Relaxed surfaces of Pd5AuIn3 (P63/mcm)

Miller indices refer to the conventional cell with roughly a = 8.0 Å, c = 5.7 Å. A slab's termination, or an adsorbate's site, needn't be the most stable one. Unless it was free, the lattice is the bulk crystal's, which may come from another functional.

A (10-10) slab (4 Au, 12 In and 20 Pd atoms), relaxed in RPBE with the first 12 atoms held:
36
Lattice="5.7417 0 0 0 8.0836 0 0 0 26.1857" pbc="T T F"
Au 0 0 12.015
Au 2.871 0 12.015
Pd 4.306 2.489 12.015
In 1.435 2.919 12.015
In 4.306 5.164 12.015
Pd 1.435 5.595 12.015
Pd 1.435 1.244 14.171
Pd 4.306 6.839 14.171
Pd 0 4.042 14.349
Pd 2.871 4.042 14.349
In 4.306 1.46 14.543
In 1.435 6.624 14.543
Pd 4.306 2.891 7.244
Pd 1.435 5.193 7.244
In 1.435 2.476 7.339
In 4.306 5.608 7.339
Pd 0 0 7.597
Pd 2.871 0 7.597
In 4.306 1.477 9.52
In 1.435 6.606 9.52
Pd 0 4.042 9.684
Pd 2.871 4.042 9.684
Pd 1.435 1.303 9.84
Pd 4.306 6.78 9.84
In 1.435 2.576 16.477
In 4.306 5.507 16.477
Pd 0 0 16.674
Pd 2.871 0 16.674
Pd 4.306 2.818 16.846
Pd 1.435 5.265 16.846
Pd 1.435 1.494 18.945
Pd 4.306 6.59 18.945
In 4.306 1.24 19.072
Au 0 4.042 19.081
Au 2.871 4.042 19.081
In 1.435 6.843 19.072

A (10-10) slab with H added as an adsorbate (4 Au, 1 H, 12 In and 20 Pd atoms), relaxed in RPBE with the first 24 atoms held:
37
Lattice="5.7417 0 0 0 8.0836 0 0 0 26.1857" pbc="T T F"
In 4.306 1.24 5.864
Au 0 4.042 5.855
Au 2.871 4.042 5.855
In 1.435 6.843 5.864
Pd 1.435 1.494 5.991
Pd 4.306 6.59 5.991
Pd 4.306 2.818 8.09
Pd 1.435 5.265 8.09
Pd 0 0 8.262
Pd 2.871 0 8.262
In 1.435 2.576 8.459
In 4.306 5.507 8.459
In 4.306 1.46 10.392
In 1.435 6.624 10.392
Pd 0 4.042 10.587
Pd 2.871 4.042 10.587
Pd 1.435 1.244 10.765
Pd 4.306 6.839 10.765
Au 0 0 12.921
Au 2.871 0 12.921
Pd 4.306 2.489 12.921
In 1.435 2.919 12.921
In 4.306 5.164 12.921
Pd 1.435 5.595 12.921
Pd 1.435 1.315 15.076
Pd 4.306 6.79 15.087
Pd 0.001 4.047 15.263
Pd 2.87 4.047 15.263
In 4.306 1.457 15.442
In 1.435 6.627 15.382
Pd 0.016 8.042 17.407
Pd 2.855 8.042 17.407
In 1.435 2.568 17.524
In 4.306 5.577 17.573
Pd 4.306 2.86 17.719
Pd 1.435 5.355 17.736
H 1.435 7.182 18.263

A (10-10) slab with H added as an adsorbate (4 Au, 1 H, 12 In and 20 Pd atoms), relaxed in RPBE with the first 24 atoms held:
37
Lattice="5.7417 0 0 0 8.0836 0 0 0 26.1857" pbc="T T F"
Pd 4.306 2.891 5.994
Pd 1.435 5.193 5.994
In 1.435 2.476 6.089
In 4.306 5.608 6.089
Pd 0 0 6.347
Pd 2.871 0 6.347
In 4.306 1.477 8.27
In 1.435 6.606 8.27
Pd 0 4.042 8.434
Pd 2.871 4.042 8.434
Pd 1.435 1.303 8.59
Pd 4.306 6.78 8.59
Au 0 0 10.765
Au 2.871 0 10.765
Pd 4.306 2.489 10.765
In 1.435 2.919 10.765
In 4.306 5.164 10.765
Pd 1.435 5.595 10.765
Pd 1.435 1.244 12.921
Pd 4.306 6.839 12.921
Pd 0 4.042 13.099
Pd 2.871 4.042 13.099
In 4.306 1.46 13.293
In 1.435 6.624 13.293
In 1.789 2.559 15.234
In 4.207 5.456 15.224
Pd 2.81 8.007 15.396
Pd 5.669 8.037 15.387
Pd 4.739 2.812 15.622
Pd 1.311 5.196 15.579
Pd 0.999 1.636 17.633
Pd 4.082 6.634 17.694
In 1.237 6.974 17.708
In 3.877 1.29 17.759
Au 2.729 3.976 17.875
Au 5.675 4.267 18.019
H 4.165 5.117 18.705

A (10-10) slab with H added as an adsorbate (4 Au, 1 H, 12 In and 20 Pd atoms), relaxed in RPBE with the first 24 atoms held:
37
Lattice="5.7417 0 0 0 8.0836 0 0 0 26.1857" pbc="T T F"
In 4.306 1.24 5.864
Au 0 4.042 5.855
Au 2.871 4.042 5.855
In 1.435 6.843 5.864
Pd 1.435 1.494 5.991
Pd 4.306 6.59 5.991
Pd 4.306 2.818 8.09
Pd 1.435 5.265 8.09
Pd 0 0 8.262
Pd 2.871 0 8.262
In 1.435 2.576 8.459
In 4.306 5.507 8.459
In 4.306 1.46 10.392
In 1.435 6.624 10.392
Pd 0 4.042 10.587
Pd 2.871 4.042 10.587
Pd 1.435 1.244 10.765
Pd 4.306 6.839 10.765
Au 0 0 12.921
Au 2.871 0 12.921
Pd 4.306 2.489 12.921
In 1.435 2.919 12.921
In 4.306 5.164 12.921
Pd 1.435 5.595 12.921
Pd 1.394 1.274 15.085
Pd 4.348 6.81 15.085
Pd 2.871 4.042 15.223
Pd 0 4.042 15.299
In 4.272 1.486 15.426
In 1.47 6.597 15.426
Pd 0 0 17.42
Pd 2.871 0 17.367
In 1.343 2.462 17.592
In 4.398 5.622 17.592
Pd 4.174 2.914 17.706
Pd 1.567 5.17 17.706
H 0 0 19.012

A (10-10) slab (4 Au, 12 In and 20 Pd atoms), relaxed in RPBE with the first 24 atoms held:
36
Lattice="5.7417 0 0 0 8.0836 0 0 0 26.1857" pbc="T T F"
In 4.306 1.24 5.864
Au 0 4.042 5.855
Au 2.871 4.042 5.855
In 1.435 6.843 5.864
Pd 1.435 1.494 5.991
Pd 4.306 6.59 5.991
Pd 4.306 2.818 8.09
Pd 1.435 5.265 8.09
Pd 0 0 8.262
Pd 2.871 0 8.262
In 1.435 2.576 8.459
In 4.306 5.507 8.459
In 4.306 1.46 10.392
In 1.435 6.624 10.392
Pd 0 4.042 10.587
Pd 2.871 4.042 10.587
Pd 1.435 1.244 10.765
Pd 4.306 6.839 10.765
Au 0 0 12.921
Au 2.871 0 12.921
Pd 4.306 2.489 12.921
In 1.435 2.919 12.921
In 4.306 5.164 12.921
Pd 1.435 5.595 12.921
Pd 1.435 1.304 15.098
Pd 4.306 6.78 15.095
Pd 0 4.042 15.252
Pd 2.871 4.042 15.252
In 4.306 1.475 15.409
In 1.435 6.609 15.41
Pd 0 0 17.338
Pd 2.871 0 17.338
In 1.435 2.492 17.587
In 4.306 5.595 17.587
Pd 4.306 2.874 17.692
Pd 1.435 5.211 17.693

A (10-10) slab with OH added as an adsorbate (4 Au, 1 H, 12 In, 1 O and 20 Pd atoms), relaxed in RPBE with the first 24 atoms held:
38
Lattice="5.7417 0 0 0 8.0836 0 0 0 26.1857" pbc="T T F"
Pd 4.306 2.891 5.994
Pd 1.435 5.193 5.994
In 1.435 2.476 6.089
In 4.306 5.608 6.089
Pd 0 0 6.347
Pd 2.871 0 6.347
In 4.306 1.477 8.27
In 1.435 6.606 8.27
Pd 0 4.042 8.434
Pd 2.871 4.042 8.434
Pd 1.435 1.303 8.59
Pd 4.306 6.78 8.59
Au 0 0 10.765
Au 2.871 0 10.765
Pd 4.306 2.489 10.765
In 1.435 2.919 10.765
In 4.306 5.164 10.765
Pd 1.435 5.595 10.765
Pd 1.435 1.244 12.921
Pd 4.306 6.839 12.921
Pd 0 4.042 13.099
Pd 2.871 4.042 13.099
In 4.306 1.46 13.293
In 1.435 6.624 13.293
In 1.389 2.597 15.229
In 4.203 5.383 15.169
Pd 0.111 0.046 15.393
Pd 2.995 8.021 15.371
Pd 1.269 5.304 15.614
Pd 4.196 2.662 15.739
Pd 4.828 6.51 17.536
Pd 1.907 1.604 17.677
Au 0.142 3.882 17.835
Au 3.008 4.297 17.773
In 1.92 6.942 17.754
In 4.891 1.144 17.947
O 3.407 1.134 19.518
H 3.444 1.936 20.069

A (10-10) slab with OH added as an adsorbate (4 Au, 1 H, 12 In, 1 O and 20 Pd atoms), relaxed in RPBE with the first 24 atoms held:
38
Lattice="5.7417 0 0 0 8.0836 0 0 0 26.1857" pbc="T T F"
Pd 4.306 2.891 5.994
Pd 1.435 5.193 5.994
In 1.435 2.476 6.089
In 4.306 5.608 6.089
Pd 0 0 6.347
Pd 2.871 0 6.347
In 4.306 1.477 8.27
In 1.435 6.606 8.27
Pd 0 4.042 8.434
Pd 2.871 4.042 8.434
Pd 1.435 1.303 8.59
Pd 4.306 6.78 8.59
Au 0 0 10.765
Au 2.871 0 10.765
Pd 4.306 2.489 10.765
In 1.435 2.919 10.765
In 4.306 5.164 10.765
Pd 1.435 5.595 10.765
Pd 1.435 1.244 12.921
Pd 4.306 6.839 12.921
Pd 0 4.042 13.099
Pd 2.871 4.042 13.099
In 4.306 1.46 13.293
In 1.435 6.624 13.293
In 1.366 2.642 15.205
In 4.208 5.424 15.174
Pd 0.104 0.039 15.359
Pd 2.975 8.014 15.415
Pd 4.179 2.735 15.66
Pd 1.287 5.361 15.688
Pd 1.938 1.613 17.598
Pd 4.851 6.499 17.553
In 4.781 1.141 17.8
Au 3.042 4.244 17.819
Au 0.149 3.843 17.85
In 1.927 6.868 17.886
O 2.266 0.082 19.553
H 1.491 0.188 20.131

A (10-10) slab with OH added as an adsorbate (4 Au, 1 H, 12 In, 1 O and 20 Pd atoms), relaxed in RPBE with the first 24 atoms held:
38
Lattice="5.7417 0 0 0 8.0836 0 0 0 26.1857" pbc="T T F"
Pd 4.306 2.891 5.994
Pd 1.435 5.193 5.994
In 1.435 2.476 6.089
In 4.306 5.608 6.089
Pd 0 0 6.347
Pd 2.871 0 6.347
In 4.306 1.477 8.27
In 1.435 6.606 8.27
Pd 0 4.042 8.434
Pd 2.871 4.042 8.434
Pd 1.435 1.303 8.59
Pd 4.306 6.78 8.59
Au 0 0 10.765
Au 2.871 0 10.765
Pd 4.306 2.489 10.765
In 1.435 2.919 10.765
In 4.306 5.164 10.765
Pd 1.435 5.595 10.765
Pd 1.435 1.244 12.921
Pd 4.306 6.839 12.921
Pd 0 4.042 13.099
Pd 2.871 4.042 13.099
In 4.306 1.46 13.293
In 1.435 6.624 13.293
Pd 5.739 0.002 15.207
In 1.639 2.637 15.211
In 4.092 5.454 15.214
Pd 2.864 0.007 15.505
Pd 4.546 2.775 15.665
Pd 1.189 5.313 15.669
Pd 0.898 1.36 17.471
Pd 4.836 6.737 17.469
Au 2.861 4.046 17.763
In 3.873 1.288 17.943
In 1.842 6.801 17.947
Au 5.73 4.048 17.953
O 2.899 8.032 19.545
H 3.517 7.541 20.118

A (10-10) slab (4 Au, 12 In and 20 Pd atoms), relaxed in RPBE with the first 24 atoms held:
36
Lattice="5.7417 0 0 0 8.0836 0 0 0 26.1857" pbc="T T F"
Pd 4.306 2.891 5.994
Pd 1.435 5.193 5.994
In 1.435 2.476 6.089
In 4.306 5.608 6.089
Pd 0 0 6.347
Pd 2.871 0 6.347
In 4.306 1.477 8.27
In 1.435 6.606 8.27
Pd 0 4.042 8.434
Pd 2.871 4.042 8.434
Pd 1.435 1.303 8.59
Pd 4.306 6.78 8.59
Au 0 0 10.765
Au 2.871 0 10.765
Pd 4.306 2.489 10.765
In 1.435 2.919 10.765
In 4.306 5.164 10.765
Pd 1.435 5.595 10.765
Pd 1.435 1.244 12.921
Pd 4.306 6.839 12.921
Pd 0 4.042 13.099
Pd 2.871 4.042 13.099
In 4.306 1.46 13.293
In 1.435 6.624 13.293
In 1.704 2.599 15.237
In 4.056 5.466 15.24
Pd 5.741 8.074 15.296
Pd 2.872 0.001 15.398
Pd 4.648 2.806 15.629
Pd 1.118 5.25 15.603
Pd 0.987 1.415 17.585
Pd 4.576 6.77 17.577
Au 2.828 4.078 17.748
In 1.686 6.838 17.804
In 3.871 1.342 17.86
Au 5.694 4.113 17.956

A (10-10) slab (4 Au, 12 In and 20 Pd atoms), relaxed in r2SCAN with the first 12 atoms held:
36
Lattice="5.6262 0 0 0 7.9232 0 0 0 26.1425" pbc="T T F"
Pd 1.407 1.225 11.763
Pd 4.22 6.698 11.763
Pd 0 3.962 11.928
Pd 2.813 3.962 11.928
In 4.22 1.426 12.111
In 1.407 6.497 12.111
In 1.407 2.535 14.032
In 4.22 5.388 14.032
Pd 0 0 14.215
Pd 2.813 0 14.215
Pd 4.22 2.736 14.38
Pd 1.407 5.187 14.38
In 4.22 1.529 7.089
In 1.407 6.394 7.089
Pd 1.407 1.238 7.435
Pd 4.22 6.685 7.435
Pd 0 3.962 7.563
Pd 2.813 3.962 7.563
Au 0 0 9.579
Au 2.813 0 9.579
In 1.407 2.805 9.648
In 4.22 5.118 9.648
Pd 4.22 2.459 9.668
Pd 1.407 5.464 9.668
In 4.22 1.156 16.494
Pd 1.407 1.503 16.474
Pd 4.22 6.421 16.474
In 1.407 6.767 16.494
Au 0 3.962 16.564
Au 2.813 3.962 16.564
Pd 0 0 18.58
Pd 2.813 0 18.58
Pd 4.22 2.724 18.708
Pd 1.407 5.2 18.708
In 1.407 2.432 19.054
In 4.22 5.491 19.054

A (0001) slab (8 Au, 24 In and 40 Pd atoms), relaxed in r2SCAN with the first 30 atoms held:
72
Lattice="7.9232 0 0 0 13.7234 0 0 0 25.5923" pbc="T T F"
In 2.853 0 11.39
Pd 5.472 0 11.39
Pd 1.225 2.122 11.39
In 6.497 2.47 11.39
In 2.535 4.391 11.39
Pd 5.187 4.739 11.39
Pd 1.511 6.862 11.39
In 6.814 6.862 11.39
Pd 5.187 8.984 11.39
In 2.535 9.332 11.39
In 6.497 11.253 11.39
Pd 1.225 11.601 11.39
Au 0 0 12.796
Pd 3.962 2.287 12.796
Pd 0 4.574 12.796
Au 3.962 6.862 12.796
Pd 0 9.149 12.796
Pd 3.962 11.436 12.796
Pd 2.451 0 14.203
In 5.071 0 14.203
Pd 6.698 2.122 14.203
In 1.426 2.47 14.203
In 5.388 4.391 14.203
Pd 2.736 4.739 14.203
In 1.109 6.862 14.203
Pd 6.412 6.862 14.203
Pd 2.736 8.984 14.203
In 5.388 9.332 14.203
In 1.426 11.253 14.203
Pd 6.698 11.601 14.203
Au 7.908 0.001 7.321
Pd 3.949 2.306 7.484
Pd 0.012 9.129 7.495
In 1.313 2.499 8.45
In 5.432 4.482 8.539
In 1.189 6.778 8.536
In 5.3 9.317 8.547
In 1.487 11.331 8.464
In 5.08 13.632 8.473
Pd 2.466 0.086 8.675
Pd 6.601 2.118 8.667
Pd 2.773 4.653 8.712
Pd 6.492 6.925 8.704
Pd 2.655 9.002 8.707
Pd 6.734 11.529 8.666
Pd 0.001 4.556 9.874
Au 3.973 6.865 9.851
Pd 3.959 11.451 9.866
Au 7.916 -0.001 10.033
Pd 3.967 2.274 10.074
Pd 7.92 9.162 10.079
Pd 7.918 4.588 15.519
Pd 3.964 11.423 15.514
Au 3.969 6.862 15.559
Pd 3.96 2.306 15.718
Pd 0.002 9.134 15.727
Au 7.912 13.72 15.741
Pd 1.188 2.208 16.88
Pd 5.284 4.743 16.925
Pd 1.495 6.776 16.918
Pd 5.151 9.056 16.926
Pd 1.307 11.583 16.886
Pd 5.393 13.66 16.889
In 6.585 11.268 17.046
In 2.772 0.083 17.057
In 6.453 2.379 17.054
In 2.648 4.363 17.142
In 6.805 6.953 17.119
In 2.475 9.254 17.128
Pd 0.012 4.555 18.108
Pd 3.95 11.456 18.098
Au 3.977 6.861 18.271

A (11-22) slab (10 Au, 30 In and 50 Pd atoms), relaxed in r2SCAN with the first 24 atoms held:
90
Lattice="9.7175 0 0 0 13.7234 0 0 0 24.5241" pbc="T T F"
Pd 5.044 4.739 10.406
Pd 5.044 8.984 10.406
In 0.09 6.862 10.473
In 3.14 0 11.757
Pd 7.904 2.122 11.825
Pd 7.904 11.601 11.825
In 2.881 4.391 11.941
In 2.881 9.332 11.941
Pd 7.671 6.862 11.99
Au 0 0 12.262
Pd 4.859 2.287 12.262
Pd 0 4.574 12.262
Au 4.859 6.862 12.262
Pd 0 9.149 12.262
Pd 4.859 11.436 12.262
Pd 2.046 6.862 12.534
In 6.836 4.391 12.583
In 6.836 9.332 12.583
Pd 1.813 2.122 12.699
Pd 1.813 11.601 12.699
In 6.577 0 12.767
Pd 4.674 4.739 14.118
In 9.628 6.862 14.051
Pd 4.674 8.984 14.118
In 9.621 0 7.275
In 9.45 4.445 7.392
In 9.45 9.278 7.392
Au 6.613 0 7.51
Pd 4.819 2.057 7.556
Au 1.622 6.862 7.629
Pd 4.537 6.862 7.595
Pd 4.819 11.666 7.556
Pd 1.475 2.282 7.792
Pd 6.387 4.552 7.846
Pd 6.387 9.171 7.846
Pd 1.475 11.442 7.792
In 3.185 0 7.898
In 3.564 4.357 7.86
In 3.564 9.366 7.86
Pd 8.569 6.862 7.984
Pd 8.259 2.201 8.083
Pd 8.259 11.523 8.083
Pd 1.48 4.733 9.535
In 6.424 6.862 9.484
Pd 1.48 8.99 9.535
Pd 1.245 0 9.747
In 6.184 2.451 9.77
In 6.184 11.272 9.77
Pd 5.111 0 9.979
Au 8.044 0 9.952
Pd 3.194 2.305 9.976
Pd 8.1 4.592 9.993
Au 3.217 6.862 9.995
Pd 8.1 9.131 9.993
Pd 3.194 11.418 9.976
In 0.316 2.479 10.284
In 0.316 11.244 10.284
In 9.402 2.479 14.24
In 9.402 11.244 14.24
Pd 4.606 0 14.545
Pd 6.523 2.305 14.548
Pd 1.617 4.592 14.532
Au 6.501 6.862 14.529
Pd 1.617 9.131 14.532
Pd 6.523 11.418 14.548
Au 1.674 0 14.572
Pd 8.472 0 14.777
In 3.534 2.451 14.754
In 3.534 11.272 14.754
Pd 8.238 4.733 14.989
In 3.294 6.862 15.04
Pd 8.238 8.99 14.989
Pd 1.459 2.201 16.441
Pd 1.459 11.523 16.441
Pd 1.148 6.862 16.54
In 6.533 0 16.626
Pd 8.242 2.282 16.732
In 6.153 4.357 16.664
Pd 3.33 4.552 16.678
Pd 3.33 9.171 16.678
In 6.153 9.366 16.664
Pd 8.242 11.442 16.732
Pd 5.18 6.862 16.929
Au 8.096 6.862 16.895
Au 3.104 0 17.014
Pd 4.899 2.057 16.968
Pd 4.899 11.666 16.968
In 0.268 4.445 17.132
In 0.268 9.278 17.132
In 0.097 0 17.249

A (10-11) slab (12 Au, 36 In and 60 Pd atoms), relaxed in r2SCAN with the first 38 atoms held:
108
Lattice="9.7175 0 0 3.2574 14.4698 0 0 0 27.392" pbc="T T F"
Au 3.257 1.454 11.521
Au 9.745 8.689 11.521
Pd 7.931 6.538 11.779
Pd 4.701 13.772 11.779
In 9.835 1.614 11.999
In 6.605 8.849 11.999
Pd 4.886 6.52 12.246
Pd 11.374 13.755 12.246
In 2.909 4.423 12.608
Pd 1.841 6.815 12.608
In 9.396 11.658 12.608
Pd 8.328 14.05 12.608
Pd 9.745 4.351 12.971
Pd 6.515 11.586 12.971
In 6.863 4.626 13.217
In 3.633 11.861 13.217
Pd 7.699 2.095 13.438
Pd 4.469 9.33 13.438
Au 4.886 2.181 13.696
Au 11.374 9.416 13.696
Pd 2.073 2.268 13.954
Pd 8.561 9.503 13.954
In 9.396 6.972 14.175
In 6.166 14.206 14.175
Pd 0.027 0.012 14.421
Pd 6.515 7.247 14.421
Pd 4.701 4.783 14.784
In 3.633 7.175 14.784
Pd 11.189 12.018 14.784
In 10.121 14.41 14.784
Pd 1.656 5.078 15.146
Pd 8.143 12.313 15.146
In 9.655 2.749 15.393
In 6.425 9.983 15.393
Pd 8.328 5.06 15.613
Pd 5.098 12.295 15.613
Au 6.515 2.909 15.871
Au 3.285 10.143 15.871
Au 9.666 0.139 7.273
Pd 11.595 12.256 7.595
In 6.815 0.002 7.74
In 3.331 7.435 7.737
Pd 4.698 5.194 7.892
Pd 1.76 4.978 8.075
Pd 8.036 12.21 8.113
In 9.287 3.214 8.23
Pd 8.866 5.835 8.17
Pd 4.922 12.555 8.266
In 6.113 10.183 8.403
Pd 6.454 2.743 8.701
In 3.611 2.979 8.724
Pd 3.22 10.001 8.693
In 10.09 10.419 8.725
Pd 4.624 0.543 9.109
Pd 10.838 7.863 9.06
Au 1.821 0.731 9.174
Au 8.042 8.176 9.197
Pd 5.317 7.859 9.549
Pd 8.667 0.996 9.64
In 6.614 5.49 9.627
In 2.914 12.821 9.947
Pd 9.751 12.987 10.125
Pd 3.229 5.794 10.176
Pd 1.452 3.265 10.371
In 6.773 12.953 10.391
In 10.133 5.7 10.511
Pd 7.98 10.603 10.491
Pd 4.829 10.833 10.845
Pd 8.103 3.576 10.869
In 3.19 8.496 11.035
In 6.412 1.301 11.072
Pd 5.104 3.737 11.142
Pd 11.539 10.807 11.238
Pd 4.721 0.791 16.154
Pd 11.156 7.861 16.25
In 9.848 10.297 16.32
In 3.352 3.101 16.357
Pd 1.713 0.765 16.547
Pd 8.156 8.021 16.523
Pd 8.28 0.994 16.901
In 6.127 5.897 16.881
Pd 5.09 8.332 17.021
In 3.026 13.115 17
Pd 3.313 5.804 17.216
Pd 9.766 13.08 17.267
In 6.886 13.247 17.445
Pd 1.225 3.739 17.843
In 9.646 6.108 17.765
Pd 7.593 10.602 17.752
Au 8.217 3.422 18.195
Au 4.721 10.867 18.218
Pd 5.421 3.735 18.332
Pd 11.636 11.055 18.283
In 6.17 1.179 18.666
Pd 3.322 1.597 18.699
In 2.931 8.619 18.668
Pd 9.806 8.855 18.691
In 0.429 1.415 18.989
Pd 4.878 13.513 19.126
Pd 7.394 5.763 19.222
In 6.973 8.384 19.162
Pd 4.782 6.619 19.317
Pd 11.481 13.858 19.279
Pd 1.844 6.404 19.5
In 3.211 4.162 19.655
In 9.444 11.595 19.652
Pd 7.922 13.811 19.797
Au 6.593 11.459 20.119

A (10-12) slab (8 Au, 24 In and 40 Pd atoms), relaxed in r2SCAN with the first 26 atoms held:
72
Lattice="7.9232 0 0 0 14.8319 0 0 0 24.7513" pbc="T T F"
Au 0 1.067 10.64
Au 3.962 8.483 10.64
In 6.497 3.886 11.005
In 5.388 11.302 11.005
Pd 1.225 3.564 11.137
Pd 2.736 10.98 11.137
Pd 0 6.367 11.508
Pd 3.962 13.783 11.508
In 2.853 1.601 11.942
Pd 5.472 1.601 11.942
In 1.109 9.017 11.942
Pd 6.412 9.017 11.942
Pd 3.962 4.25 12.376
Pd 0 11.666 12.376
Pd 2.736 7.053 12.747
Pd 1.225 14.469 12.747
In 5.388 6.731 12.879
In 6.497 14.147 12.879
Au 0 2.134 13.243
Au 3.962 9.55 13.243
In 1.426 4.953 13.608
In 2.535 12.369 13.608
Pd 6.698 4.632 13.74
Pd 5.187 12.047 13.74
Pd 3.962 0.018 14.111
Pd 0 7.434 14.111
Pd 3.865 2.427 7.395
In 5.293 4.77 7.752
Pd 2.624 5.172 7.831
In 6.632 12.137 7.839
Pd 1.36 12.659 7.847
Au 7.739 0.074 8.027
Au 4.131 7.461 8.036
In 1.331 2.876 8.302
In 2.534 10.31 8.39
Pd 6.598 2.592 8.606
Pd 5.217 10.006 8.611
Pd 7.84 5.241 8.937
Pd 4.026 12.653 8.947
In 4.982 0.486 9.064
Pd 2.374 0.529 9.209
Pd 1.586 7.908 9.22
In 6.891 7.967 9.216
Pd 0.067 10.499 9.732
Pd 3.925 3.158 9.892
Pd 5.251 6.053 10.205
Pd 6.615 13.494 10.222
In 2.543 5.706 10.392
In 1.413 13.137 10.402
In 5.093 2.625 14.421
In 6.818 10.067 14.413
Pd 2.44 2.617 14.461
Pd 1.535 10.042 14.495
Pd 7.92 12.766 14.865
Pd 3.982 5.428 15.018
Pd 6.662 0.661 15.371
Pd 5.246 8.148 15.365
In 2.609 7.823 15.605
In 1.368 0.508 15.777
Au 0.106 3.144 15.971
Au 3.855 10.583 15.982
Pd 1.195 5.693 16.204
In 6.479 5.989 16.247
Pd 2.686 13.114 16.213
In 5.312 13.428 16.355
Pd 3.951 1.177 16.541
Pd 0.044 8.592 16.532
Pd 5.495 3.573 16.829
Pd 6.403 11.028 16.825
In 2.835 3.705 16.967
In 1.147 11.075 17.05
Pd 7.881 13.556 17.346

A (21-30) slab (8 Au, 24 In and 40 Pd atoms), relaxed in r2SCAN with the first 26 atoms held:
72
Lattice="5.6262 0 0 0 20.9628 0 0 0 24.0985" pbc="T T F"
In 1.407 11.32 10.026
In 1.407 6.948 10.545
Pd 1.407 13.939 10.566
Au 0 0 10.753
Au 2.813 0 10.753
Pd 4.22 7.024 10.939
In 4.22 14.015 10.96
In 4.22 9.643 11.479
Pd 4.22 2.316 11.555
Pd 0 16.471 11.617
Pd 2.813 16.471 11.617
In 1.407 2.695 11.686
Pd 1.407 9.339 11.742
In 4.22 4.791 12.412
Pd 4.22 19.11 12.357
Pd 1.407 5.171 12.544
Pd 0 11.979 12.481
Pd 2.813 11.979 12.481
In 1.407 18.806 12.62
In 1.407 14.434 13.138
Pd 1.407 0.463 13.159
Au 0 7.487 13.346
Au 2.813 7.487 13.346
Pd 4.22 14.51 13.533
In 4.22 0.539 13.554
In 4.22 17.13 14.072
In 4.22 10.684 7.296
Pd 1.407 10.924 7.455
In 1.407 4.246 7.628
Pd 4.22 4.4 7.567
Pd 2.818 18.012 7.63
Pd 5.621 18.012 7.63
Pd 1.407 6.89 7.889
In 1.407 20.374 7.99
Au 0.007 13.357 8.058
Au 2.806 13.357 8.058
In 4.22 6.931 8.171
Pd 4.22 20.413 8.34
In 4.22 2.087 8.843
Pd 4.22 15.664 8.816
In 1.407 15.96 8.776
Pd 1.407 1.92 9.039
Pd 0.008 9.047 9.113
Pd 2.805 9.047 9.113
Pd 4.22 11.647 9.824
In 4.22 18.15 9.903
Pd 2.819 4.483 10.014
Pd 5.62 4.483 10.014
Pd 1.407 18.476 10.019
Pd 0.006 3.004 14.084
Pd 2.807 3.004 14.084
Pd 4.22 9.973 14.08
In 1.407 10.299 14.195
Pd 1.407 16.802 14.275
Pd 2.821 19.402 14.985
Pd 5.618 19.402 14.985
Pd 4.22 5.567 15.059
In 1.407 5.4 15.255
In 4.22 12.49 15.322
Pd 1.407 12.786 15.283
Pd 1.407 8.037 15.759
In 1.407 0.556 15.928
Au 2.82 15.092 16.041
Au 5.619 15.092 16.041
In 4.22 8.075 16.108
Pd 4.22 0.596 16.21
Pd 1.407 3.087 16.531
In 4.22 3.241 16.471
Pd 0.005 10.437 16.468
Pd 2.808 10.437 16.468
Pd 4.22 17.526 16.643
In 1.407 17.766 16.802
